Relaxed structures from a DFT study of interstitial Cu at the Lomer edge dislocation in Si (Fd-3m)

They can include metastable forms and reference structures, such as a clean host or a free molecule. Learned potentials proposed many of the starting structures, and made any amorphous part.

The defect in the dipole's cell (CuSi560, net moment 1 μB), relaxed in r2SCAN:
561
Lattice="19.118 -19.3038 -1.9265 19.1181 19.3038 1.9234 0 0 15.3992" pbc="T T T"
Si 19.203 -17.246 -0.002
Si 21.219 -15.863 -0.003
Si 17.395 -15.838 -0.001
Si 15.891 -11.683 -0.001
Si 19.63 -11.737 -0.002
Si 23.471 -11.728 -0.004
Si 12.125 -11.558 0.001
Si 25.451 -10.363 -0.005
Si 10.194 -10.292 0.001
Si 14.049 -10.294 0
Si 17.781 -10.321 -0.002
Si 21.553 -10.342 -0.003
Si 8.275 -6.472 0.001
Si 12.116 -6.472 0
Si 15.826 -6.31 -0.001
Si 19.529 -6.194 -0.002
Si 23.396 -6.162 -0.006
Si 27.355 -6.018 -0.014
Si 31.275 -6.019 -0.011
Si 10.195 -5.237 0
Si 6.493 -5.022 0
Si 13.898 -5.022 0
Si 17.577 -4.815 -0.002
Si 21.392 -4.803 -0.003
Si 25.29 -4.735 -0.006
Si 33.345 -4.739 -0.001
Si 29.315 -4.535 -0.018
Si 9.005 -1.242 -0.001
Si 11.387 -1.243 0
Si 5.415 -0.763 0
Si 14.976 -0.762 -0.002
Si 1.546 -0.707 0
Si 18.844 -0.707 -0.001
Si 22.713 -0.667 -0.004
Si 35.911 -0.664 -0.003
Si 26.631 -0.527 0.014
Si 31.978 -0.54 0.002
Si 18.853 -18.59 1.923
Si 17.582 -14.482 1.924
Si 21.398 -14.492 1.922
Si 19.534 -13.104 1.923
Si 23.398 -13.131 1.921
Si 15.825 -12.994 1.925
Si 10.195 -9.013 1.927
Si 14.049 -9.011 1.926
Si 17.781 -8.986 1.925
Si 21.552 -8.951 1.921
Si 25.453 -8.924 1.917
Si 29.313 -8.915 1.918
Si 8.264 -7.747 1.926
Si 12.126 -7.747 1.925
Si 15.893 -7.623 1.925
Si 19.625 -7.562 1.923
Si 23.47 -7.564 1.919
Si 27.38 -7.468 1.913
Si 10.195 -3.991 1.925
Si 6.585 -3.72 1.925
Si 13.806 -3.72 1.924
Si 17.388 -3.458 1.923
Si 21.212 -3.433 1.922
Si 25.158 -3.338 1.918
Si 33.468 -3.339 1.922
Si 29.312 -3.092 1.918
Si 8.507 -2.475 1.924
Si 11.884 -2.476 1.925
Si 4.989 -2.096 1.925
Si 15.402 -2.096 1.923
Si 19.196 -2.05 1.923
Si 23.053 -2.018 1.921
Si 35.574 -2.017 1.922
Si 27.05 -1.89 1.922
Si 31.573 -1.892 1.922
Si 7.942 1.899 1.924
Si 12.448 1.898 1.923
Si 3.942 2.025 1.924
Si 16.445 2.027 1.924
Si 20.301 2.059 1.923
Si 24.086 2.112 1.932
Si 34.528 2.104 1.924
Si 27.619 2.481 1.93
Si 30.999 2.475 1.932
Si 10.195 3.115 1.923
Si 6.047 3.347 1.923
Si 14.341 3.348 1.924
Si 18.286 3.442 1.923
Si 22.104 3.472 1.929
Si 25.694 3.723 1.927
Si 32.922 3.719 1.925
Si 29.311 3.991 1.926
Si 8.259 7.49 1.922
Si 12.13 7.49 1.922
Si 16.034 7.576 1.924
Si 19.873 7.571 1.925
Si 23.61 7.627 1.926
Si 27.38 7.747 1.926
Si 10.195 8.935 1.921
Si 14.056 8.941 1.923
Si 17.952 8.963 1.924
Si 21.721 8.988 1.925
Si 25.456 9.011 1.925
Si 23.684 12.994 1.924
Si 16.116 13.139 1.925
Si 19.98 13.11 1.924
Si 18.118 14.5 1.924
Si 21.932 14.489 1.924
Si 19.202 -17.246 3.847
Si 21.219 -15.863 3.847
Si 17.393 -15.839 3.847
Si 19.63 -11.736 3.847
Si 23.472 -11.727 3.845
Si 25.452 -10.361 3.843
Si 21.553 -10.342 3.846
Si 12.115 -6.471 3.85
Si 15.826 -6.31 3.849
Si 19.529 -6.194 3.847
Si 23.395 -6.163 3.845
Si 27.351 -6.028 3.842
Si 31.274 -6.028 3.843
Si 10.195 -5.237 3.85
Si 6.492 -5.021 3.85
Si 13.898 -5.022 3.849
Si 17.577 -4.814 3.848
Si 21.393 -4.804 3.847
Si 25.287 -4.736 3.843
Si 33.339 -4.737 3.846
Si 29.312 -4.565 3.839
Si 9.005 -1.242 3.849
Si 11.386 -1.242 3.849
Si 5.414 -0.763 3.849
Si 14.976 -0.762 3.848
Si 1.544 -0.707 3.849
Si 18.845 -0.707 3.848
Si 22.715 -0.666 3.847
Si 35.908 -0.664 3.846
Si 26.654 -0.541 3.848
Si 31.967 -0.541 3.847
Si 7.548 0.548 3.849
Si 12.842 0.548 3.848
Si 3.607 0.671 3.849
Si 16.782 0.673 3.848
Si 20.653 0.715 3.847
Si 24.519 0.772 3.85
Si 34.101 0.769 3.846
Si 28.118 1.242 3.85
Si 10.195 4.577 3.848
Si 6.172 4.746 3.848
Si 14.216 4.746 3.848
Si 18.107 4.812 3.848
Si 33.015 5.021 3.85
Si 8.234 6.042 3.847
Si 12.155 6.043 3.847
Si 16.107 6.173 3.848
Si 31.233 6.471 3.85
Si 14.055 10.378 3.846
Si 17.954 10.353 3.849
Si 16.038 11.738 3.849
Si 19.88 11.744 3.85
Si 23.615 11.682 3.85
Si 12.131 11.834 3.841
Si 22.121 15.846 3.849
Si 18.296 15.871 3.849
Si 20.312 17.253 3.848
Si 15.889 -11.686 3.854
Si 12.125 -11.56 3.853
Si 10.194 -10.294 3.852
Si 14.048 -10.295 3.851
Si 17.78 -10.322 3.851
Si 8.275 -6.471 3.85
Si 30.501 1.24 3.854
Si 21.918 4.826 3.851
Si 25.605 5.025 3.851
Si 29.312 5.237 3.851
Si 19.968 6.205 3.85
Si 23.676 6.313 3.85
Si 27.39 6.471 3.851
Si 21.724 10.323 3.85
Si 25.459 10.293 3.851
Si 18.853 -18.59 5.772
Si 17.583 -14.482 5.771
Si 21.398 -14.492 5.771
Si 19.534 -13.103 5.771
Si 23.398 -13.131 5.77
Si 15.819 -13.002 5.78
Si 10.195 -9.012 5.776
Si 14.049 -9.01 5.775
Si 17.782 -8.984 5.774
Si 21.552 -8.952 5.771
Si 25.451 -8.928 5.77
Si 29.313 -8.918 5.769
Si 8.263 -7.746 5.776
Si 12.126 -7.746 5.775
Si 15.893 -7.623 5.774
Si 19.626 -7.561 5.772
Si 23.47 -7.565 5.77
Si 27.377 -7.474 5.768
Si 10.195 -3.991 5.774
Si 6.585 -3.72 5.774
Si 13.806 -3.72 5.774
Si 17.388 -3.458 5.773
Si 21.212 -3.434 5.772
Si 25.158 -3.34 5.768
Si 33.466 -3.34 5.771
Si 29.312 -3.104 5.766
Si 8.507 -2.475 5.774
Si 11.884 -2.476 5.774
Si 4.989 -2.096 5.774
Si 15.402 -2.096 5.773
Si 19.196 -2.05 5.773
Si 23.053 -2.019 5.771
Si 35.572 -2.018 5.771
Si 27.053 -1.894 5.77
Si 31.57 -1.895 5.77
Si 7.941 1.899 5.773
Si 12.448 1.898 5.773
Si 3.941 2.025 5.774
Si 16.446 2.026 5.773
Si 20.301 2.058 5.772
Si 24.093 2.105 5.773
Si 34.526 2.102 5.771
Si 27.619 2.479 5.77
Si 31.001 2.476 5.777
Si 10.195 3.115 5.772
Si 6.047 3.347 5.772
Si 14.342 3.348 5.773
Si 18.287 3.441 5.773
Si 22.108 3.467 5.773
Si 25.696 3.722 5.775
Si 32.923 3.719 5.776
Si 29.311 3.989 5.776
Si 8.259 7.491 5.771
Si 12.13 7.491 5.771
Si 16.034 7.576 5.772
Si 19.873 7.571 5.773
Si 23.613 7.624 5.776
Si 27.382 7.744 5.777
Si 10.195 8.936 5.77
Si 14.056 8.941 5.771
Si 17.951 8.963 5.774
Si 21.723 8.986 5.774
Si 25.458 9.009 5.776
Si 23.683 12.995 5.774
Si 16.112 13.141 5.773
Si 19.978 13.112 5.774
Si 18.114 14.501 5.773
Si 21.93 14.489 5.773
Si 19.203 -17.246 7.696
Si 21.219 -15.863 7.696
Si 17.396 -15.836 7.695
Si 15.891 -11.684 7.701
Si 19.629 -11.737 7.697
Si 23.471 -11.729 7.695
Si 12.125 -11.559 7.701
Si 25.451 -10.364 7.694
Si 10.194 -10.292 7.701
Si 14.048 -10.295 7.7
Si 17.781 -10.321 7.699
Si 21.552 -10.343 7.696
Si 8.275 -6.471 7.7
Si 12.115 -6.471 7.699
Si 15.826 -6.309 7.699
Si 19.529 -6.193 7.697
Si 23.396 -6.164 7.695
Si 27.352 -6.028 7.693
Si 31.275 -6.028 7.694
Si 10.195 -5.237 7.699
Si 6.492 -5.021 7.699
Si 13.898 -5.022 7.699
Si 17.577 -4.814 7.698
Si 21.393 -4.804 7.697
Si 25.288 -4.738 7.692
Si 33.339 -4.737 7.695
Si 29.313 -4.559 7.697
Si 9.005 -1.242 7.699
Si 11.386 -1.242 7.699
Si 5.414 -0.763 7.699
Si 14.976 -0.762 7.698
Si 1.544 -0.707 7.699
Si 18.845 -0.707 7.698
Si 22.714 -0.666 7.696
Si 35.909 -0.665 7.695
Si 26.647 -0.546 7.694
Si 31.97 -0.547 7.694
Si 7.548 0.548 7.698
Si 12.842 0.548 7.698
Si 3.607 0.671 7.699
Si 16.782 0.674 7.697
Si 20.652 0.716 7.697
Si 24.515 0.774 7.697
Si 34.103 0.77 7.695
Si 28.12 1.229 7.683
Si 30.5 1.231 7.694
Si 10.195 4.577 7.697
Si 6.172 4.746 7.697
Si 14.216 4.746 7.697
Si 18.107 4.812 7.697
Si 21.917 4.826 7.695
Si 25.607 5.021 7.701
Si 33.008 5.01 7.708
Si 29.313 5.23 7.704
Si 8.234 6.042 7.696
Si 12.155 6.042 7.696
Si 16.107 6.173 7.696
Si 19.968 6.204 7.696
Si 23.678 6.31 7.7
Si 27.392 6.467 7.703
Si 31.232 6.468 7.702
Si 21.724 10.323 7.698
Si 25.458 10.295 7.699
Si 14.056 10.376 7.696
Si 17.954 10.353 7.698
Si 16.037 11.74 7.698
Si 19.879 11.744 7.698
Si 23.614 11.682 7.698
Si 12.131 11.829 7.695
Si 22.12 15.846 7.698
Si 18.295 15.871 7.698
Si 20.312 17.253 7.698
Si 18.859 -18.59 9.622
Si 17.582 -14.483 9.622
Si 21.397 -14.493 9.622
Si 19.533 -13.104 9.622
Si 23.398 -13.131 9.621
Si 15.821 -12.999 9.624
Si 10.195 -9.011 9.625
Si 14.049 -9.009 9.624
Si 17.782 -8.984 9.623
Si 21.552 -8.952 9.621
Si 25.451 -8.928 9.619
Si 29.314 -8.92 9.618
Si 8.263 -7.746 9.625
Si 12.126 -7.746 9.624
Si 15.893 -7.622 9.624
Si 19.627 -7.561 9.622
Si 23.471 -7.566 9.619
Si 27.379 -7.477 9.617
Si 10.195 -3.991 9.624
Si 6.586 -3.72 9.624
Si 13.806 -3.72 9.624
Si 17.388 -3.458 9.623
Si 21.211 -3.434 9.622
Si 25.153 -3.34 9.616
Si 33.473 -3.339 9.62
Si 29.316 -3.084 9.635
Si 8.507 -2.475 9.623
Si 11.884 -2.476 9.624
Si 4.99 -2.096 9.624
Si 15.401 -2.095 9.623
Si 19.196 -2.05 9.622
Si 23.052 -2.018 9.622
Si 35.577 -2.018 9.621
Si 27.048 -1.891 9.618
Si 31.577 -1.893 9.619
Si 7.942 1.899 9.623
Si 12.448 1.898 9.623
Si 3.942 2.025 9.623
Si 16.445 2.026 9.622
Si 20.298 2.06 9.621
Si 24.076 2.117 9.612
Si 34.533 2.104 9.617
Si 30.981 2.444 9.633
Si 27.623 2.472 9.596
Si 10.195 3.115 9.622
Si 6.047 3.347 9.622
Si 14.341 3.348 9.622
Si 18.285 3.442 9.622
Si 22.098 3.476 9.619
Si 25.695 3.717 9.627
Si 32.908 3.699 9.634
Si 29.314 3.982 9.632
Si 8.259 7.489 9.621
Si 12.13 7.489 9.621
Si 16.035 7.574 9.621
Si 19.875 7.569 9.622
Si 23.611 7.625 9.624
Si 27.38 7.747 9.625
Si 10.195 8.933 9.62
Si 14.057 8.939 9.62
Si 17.952 8.962 9.622
Si 21.722 8.987 9.623
Si 25.456 9.01 9.624
Si 23.683 12.995 9.623
Si 16.113 13.141 9.623
Si 19.978 13.111 9.623
Si 18.115 14.5 9.622
Si 21.931 14.489 9.623
Si 19.203 -17.246 11.548
Si 21.219 -15.863 11.547
Si 17.395 -15.837 11.548
Si 15.891 -11.684 11.548
Si 19.629 -11.737 11.547
Si 23.471 -11.728 11.546
Si 12.125 -11.558 11.55
Si 25.451 -10.363 11.545
Si 14.049 -10.294 11.549
Si 17.781 -10.321 11.548
Si 21.552 -10.343 11.546
Si 8.275 -6.471 11.55
Si 12.116 -6.471 11.549
Si 15.826 -6.309 11.549
Si 19.531 -6.193 11.547
Si 23.396 -6.164 11.545
Si 27.357 -6.034 11.542
Si 31.283 -6.039 11.541
Si 10.195 -5.237 11.549
Si 6.493 -5.021 11.549
Si 13.899 -5.021 11.549
Si 17.578 -4.814 11.547
Si 21.395 -4.804 11.547
Si 25.29 -4.74 11.537
Si 33.346 -4.739 11.544
Si 29.326 -4.578 11.528
Si 9.005 -1.242 11.548
Si 11.387 -1.243 11.549
Si 5.416 -0.763 11.549
Si 14.974 -0.762 11.547
Si 1.549 -0.707 11.549
Si 18.841 -0.707 11.548
Si 22.695 -0.671 11.545
Si 35.922 -0.667 11.544
Si 31.998 -0.551 11.544
Si 26.568 -0.538 11.531
Si 7.55 0.548 11.548
Si 12.841 0.549 11.548
Si 3.61 0.671 11.549
Si 16.779 0.674 11.547
Si 20.645 0.719 11.547
Si 24.459 0.811 11.549
Si 34.126 0.778 11.542
Si 10.195 4.577 11.547
Si 6.172 4.745 11.547
Si 14.216 4.745 11.547
Si 18.107 4.812 11.548
Si 21.917 4.826 11.548
Si 25.606 5.024 11.549
Si 33.009 5.015 11.549
Si 8.234 6.041 11.547
Si 12.155 6.042 11.547
Si 16.107 6.173 11.547
Si 19.968 6.205 11.548
Si 23.676 6.312 11.548
Si 27.389 6.472 11.55
Si 31.231 6.469 11.549
Si 21.724 10.322 11.548
Si 25.458 10.295 11.549
Si 14.059 10.373 11.544
Si 17.956 10.351 11.547
Si 16.039 11.737 11.546
Si 19.88 11.744 11.548
Si 23.614 11.683 11.548
Si 12.135 11.824 11.541
Si 22.122 15.846 11.548
Si 18.298 15.87 11.547
Si 20.314 17.254 11.547
Si 10.194 -10.292 11.55
Si 30.485 1.2 11.581
Si 28.059 1.268 11.563
Si 29.309 5.235 11.552
Cu 28.968 -0.972 12.149
Si 29.362 -3.062 13.407
Si 18.855 -18.59 13.473
Si 17.582 -14.482 13.473
Si 21.398 -14.492 13.472
Si 19.533 -13.104 13.472
Si 23.398 -13.131 13.471
Si 15.822 -12.998 13.472
Si 10.195 -9.012 13.475
Si 14.049 -9.01 13.474
Si 17.782 -8.984 13.473
Si 21.552 -8.952 13.471
Si 25.452 -8.927 13.47
Si 29.314 -8.918 13.469
Si 8.263 -7.746 13.475
Si 12.126 -7.746 13.474
Si 15.893 -7.622 13.473
Si 19.626 -7.561 13.472
Si 23.471 -7.565 13.47
Si 27.379 -7.475 13.468
Si 10.196 -3.991 13.474
Si 6.587 -3.721 13.475
Si 13.806 -3.721 13.474
Si 17.387 -3.458 13.472
Si 21.21 -3.434 13.472
Si 25.145 -3.348 13.461
Si 33.503 -3.349 13.473
Si 8.508 -2.476 13.474
Si 11.884 -2.476 13.474
Si 4.992 -2.096 13.474
Si 15.401 -2.095 13.472
Si 19.195 -2.049 13.474
Si 23.05 -2.017 13.466
Si 35.591 -2.017 13.469
Si 27.004 -1.858 13.487
Si 31.626 -1.889 13.474
Si 7.942 1.899 13.473
Si 12.447 1.898 13.473
Si 3.942 2.025 13.474
Si 16.444 2.026 13.473
Si 20.297 2.059 13.474
Si 24.074 2.122 13.486
Si 34.531 2.105 13.471
Si 27.608 2.487 13.505
Si 30.988 2.462 13.491
Si 10.195 3.115 13.472
Si 6.047 3.347 13.472
Si 14.34 3.348 13.473
Si 18.284 3.443 13.474
Si 22.096 3.477 13.477
Si 25.685 3.731 13.48
Si 32.915 3.709 13.471
Si 29.309 3.989 13.476
Si 8.259 7.489 13.471
Si 12.13 7.489 13.472
Si 16.035 7.575 13.473
Si 19.875 7.569 13.474
Si 23.611 7.625 13.474
Si 27.38 7.747 13.475
Si 10.195 8.934 13.471
Si 14.056 8.941 13.472
Si 17.952 8.962 13.473
Si 21.722 8.987 13.473
Si 25.456 9.011 13.474
Si 23.684 12.995 13.473
Si 16.117 13.138 13.471
Si 19.98 13.111 13.473
Si 18.117 14.5 13.472
Si 21.932 14.489 13.473
Si 7.549 0.548 15.398
Si 12.842 0.548 15.398
Si 3.608 0.672 15.399
Si 16.781 0.674 15.398
Si 20.652 0.715 15.397
Si 24.504 0.787 15.406
Si 34.108 0.774 15.397
Si 28.115 1.237 15.411
Si 30.499 1.231 15.412
Si 10.194 4.577 15.397
Si 6.172 4.745 15.397
Si 14.216 4.745 15.398
Si 18.106 4.813 15.399
Si 21.916 4.827 15.403
Si 25.602 5.029 15.405
Si 33.011 5.016 15.396
Si 29.311 5.238 15.401
Si 8.234 6.041 15.397
Si 12.155 6.042 15.397
Si 16.106 6.174 15.398
Si 19.967 6.205 15.401
Si 23.673 6.315 15.401
Si 27.389 6.472 15.4
Si 31.232 6.471 15.398
Si 21.724 10.322 15.398
Si 25.458 10.295 15.399
Si 14.058 10.376 15.398
Si 17.955 10.352 15.398
Si 16.038 11.739 15.398
Si 19.88 11.744 15.398
Si 23.614 11.683 15.398
Si 12.133 11.828 15.396
Si 22.126 15.845 15.398
Si 18.308 15.869 15.398
Si 20.32 17.254 15.398
